Relaxed surfaces of RbAg2VO4 (I-42m)

Miller indices refer to the conventional cell with roughly a = 5.9 Å, c = 7.2 Å. A slab's termination, or an adsorbate's site, needn't be the most stable one. Unless it was free, the lattice is the bulk crystal's, which may come from another functional.

A (001) slab (6 Ag, 12 O, 3 Rb and 3 V atoms), relaxed in r2SCAN+rVV10:
24
Lattice="5.8294 0 0 0 5.8294 0 0 0 26.8447" pbc="T T F"
Ag 0 2.915 8.534
O 1.832 1.989 8.783
O 3.997 3.84 8.783
Rb 0 0 9.788
V 2.915 2.915 9.752
O 3.856 1.878 10.765
O 1.974 3.952 10.765
Ag 2.915 0 11.61
Ag 0 2.915 11.633
O 0.98 1.004 12.42
O 4.849 4.825 12.42
V 0 0 13.422
Rb 2.915 2.915 13.422
O 4.849 1.004 14.425
O 0.98 4.825 14.425
Ag 2.915 0 15.235
Ag 0 2.915 15.212
O 1.974 1.878 16.08
O 3.856 3.952 16.08
Rb 0 0 17.056
V 2.915 2.915 17.092
O 3.997 1.989 18.062
O 1.832 3.84 18.062
Ag 0 2.915 18.311

A (101) slab (12 Ag, 24 O, 6 Rb and 6 V atoms), relaxed in r2SCAN+rVV10 with the first 18 atoms held:
48
Lattice="5.8294 0 0 0 9.3392 0 0 0 29.5632" pbc="T T F"
Rb 2.915 1.031 12.504
Rb 0 5.701 12.504
O 1.921 3.721 13.381
O 4.835 8.391 13.381
Ag 0 2.456 13.643
Ag 2.915 7.126 13.643
O 0.994 0.613 14.629
O 3.909 5.283 14.629
V 2.915 3.881 14.782
V 0 8.551 14.782
O 3.909 2.48 14.935
O 0.994 7.15 14.935
Ag 2.915 0.637 15.92
Ag 0 5.306 15.92
O 1.921 4.041 16.182
O 4.835 8.711 16.182
Rb 0 2.062 17.059
Rb 2.915 6.731 17.059
Rb 5.775 0.178 7.99
O 4.784 2.671 8.824
O 1.779 7.545 8.838
Ag 2.88 2.006 9.44
Ag 0.032 6.409 9.387
O 3.878 8.983 10.015
O 0.863 4.311 10.105
V 5.765 2.891 10.216
V 2.872 7.597 10.161
O 0.994 1.483 10.292
O 3.879 6.176 10.26
Ag 2.888 4.354 11.261
Ag 5.803 8.922 11.329
O 4.804 2.992 11.645
O 1.954 7.722 11.626
O 1.889 0.101 17.918
O 4.869 4.71 17.938
Ag 2.888 3.51 18.234
Ag 5.803 8.078 18.302
V 2.85 0.202 19.347
O 3.909 1.61 19.271
O 0.965 6.256 19.304
V 5.787 4.835 19.402
O 0.963 3.449 19.548
O 3.777 8.121 19.459
Ag 5.795 1.087 20.123
Ag 2.946 6.023 20.176
O 1.869 0.421 20.739
O 4.694 4.887 20.726
Rb 2.86 2.915 21.573

A (100) slab (8 Ag, 16 O, 4 Rb and 4 V atoms), relaxed in r2SCAN+rVV10 with the first 12 atoms held:
32
Lattice="5.8294 0 0 0 7.2965 0 0 0 26.6325" pbc="T T F"
V 2.915 0 11.859
Ag 0 1.824 11.859
Rb 2.915 3.648 11.859
Ag 0 5.472 11.859
O 1.921 0.999 12.853
O 3.909 6.297 12.853
O 4.835 2.649 13.779
O 0.994 4.648 13.779
Rb 0 0 14.774
Ag 2.915 1.824 14.774
V 0 3.648 14.774
Ag 2.915 5.472 14.774
O 4.859 2.609 7.98
O 0.97 4.688 7.98
Rb 0 0 8.836
V 0 3.648 8.913
Ag 2.975 2.219 8.966
Ag 2.855 5.078 8.966
O 1.025 2.614 9.897
O 4.805 4.683 9.897
O 3.915 0.984 10.858
O 1.914 6.312 10.858
O 1.001 2.664 15.774
O 4.829 4.632 15.774
O 3.939 1.034 16.735
O 1.89 6.262 16.735
V 2.915 0 17.719
Ag 0.06 1.429 17.666
Ag 5.769 5.867 17.666
Rb 2.915 3.648 17.797
O 1.944 1.039 18.652
O 3.885 6.257 18.652

A (101) slab (20 Ag, 40 O, 10 Rb and 10 V atoms), relaxed in r2SCAN+rVV10 with the first 30 atoms held:
80
Lattice="5.8294 0 0 0 9.3392 0 0 0 38.6719" pbc="T T F"
O 3.909 2.48 14.935
O 0.994 7.15 14.935
Ag 2.915 0.637 15.92
Ag 0 5.306 15.92
O 1.921 4.041 16.182
O 4.835 8.711 16.182
Rb 0 2.062 17.059
Rb 2.915 6.731 17.059
O 1.921 0.082 17.935
O 4.835 4.752 17.935
Ag 2.915 3.487 18.197
Ag 0 8.157 18.197
O 3.909 1.644 19.183
O 0.994 6.313 19.183
V 2.915 0.243 19.336
V 0 4.912 19.336
O 0.994 3.511 19.489
O 3.909 8.18 19.489
Ag 0 1.668 20.475
Ag 2.915 6.337 20.475
O 1.921 0.403 20.736
O 4.835 5.072 20.736
Rb 2.915 3.093 21.613
Rb 0 7.762 21.613
O 4.835 1.113 22.49
O 1.921 5.783 22.49
Ag 0 4.518 22.752
Ag 2.915 9.188 22.752
O 0.994 2.675 23.737
O 3.909 7.344 23.737
Rb 5.78 0.181 8.007
O 4.784 2.665 8.855
O 1.785 7.547 8.854
Ag 0.043 6.411 9.422
Ag 2.885 1.989 9.475
O 3.874 8.988 10.035
O 0.853 4.31 10.132
V 5.764 2.886 10.248
V 2.874 7.6 10.18
O 0.997 1.479 10.322
O 3.886 6.184 10.278
Ag 2.897 4.357 11.245
Ag 5.805 8.918 11.332
O 1.95 7.717 11.643
O 4.804 2.983 11.678
Rb 2.91 1.012 12.56
Rb 5.814 5.687 12.566
O 1.956 3.737 13.351
O 4.847 8.393 13.379
Ag 2.918 7.104 13.627
Ag 0.026 2.472 13.662
O 0.993 0.619 14.642
O 3.908 5.289 14.645
V 2.916 3.883 14.777
V 0.003 8.552 14.784
V 0.001 1.272 23.895
V 2.917 5.942 23.888
O 3.908 4.536 24.03
O 0.993 9.205 24.027
Ag 2.94 2.683 25.01
Ag 0.003 7.39 25.044
O 4.87 1.418 25.321
O 1.932 6.101 25.293
Rb 5.825 4.143 26.112
Rb 2.899 8.807 26.106
O 1.889 2.172 26.994
O 4.865 6.777 27.029
Ag 2.89 5.576 27.34
Ag 5.812 0.798 27.427
O 3.911 3.675 28.35
V 2.849 2.269 28.424
O 0.972 8.31 28.394
O 3.768 0.844 28.54
V 5.789 6.894 28.492
O 0.959 5.506 28.637
Ag 5.8 3.166 29.197
Ag 2.958 8.083 29.25
O 1.87 2.49 29.817
O 4.699 6.947 29.818
Rb 2.865 4.974 30.664

A (100) slab (12 Ag, 24 O, 6 Rb and 6 V atoms), relaxed in r2SCAN+rVV10 with the first 16 atoms held:
48
Lattice="5.8294 0 0 0 7.2965 0 0 0 32.462" pbc="T T F"
O 4.835 2.649 13.779
O 0.994 4.648 13.779
Rb 0 0 14.774
Ag 2.915 1.824 14.774
V 0 3.648 14.774
Ag 2.915 5.472 14.774
O 0.994 2.649 15.768
O 4.835 4.648 15.768
O 3.909 0.999 16.694
O 1.921 6.297 16.694
V 2.915 0 17.688
Ag 0 1.824 17.688
Rb 2.915 3.648 17.688
Ag 0 5.472 17.688
O 1.921 0.999 18.683
O 3.909 6.297 18.683
O 4.864 2.606 7.99
O 0.966 4.691 7.99
Rb 0 0 8.775
V 0 3.648 8.926
Ag 2.978 2.233 8.986
Ag 2.851 5.063 8.986
O 1.031 2.623 9.912
O 4.798 4.673 9.912
O 3.929 0.969 10.833
O 1.9 6.328 10.833
V 2.915 0 11.831
Ag 5.828 1.73 11.837
Ag 0.001 5.567 11.837
Rb 2.915 3.648 11.956
O 1.94 1.019 12.833
O 3.889 6.277 12.833
O 4.855 2.629 19.629
O 0.975 4.668 19.629
Rb 0 0 20.506
Ag 2.914 1.919 20.625
V 0 3.648 20.631
Ag 2.916 5.378 20.625
O 1.014 2.679 21.629
O 4.815 4.617 21.629
O 3.946 1.025 22.55
O 1.884 6.271 22.55
V 2.915 0 23.536
Ag 0.063 1.415 23.476
Ag 5.766 5.882 23.476
Rb 2.915 3.648 23.687
O 1.949 1.043 24.471
O 3.88 6.254 24.471
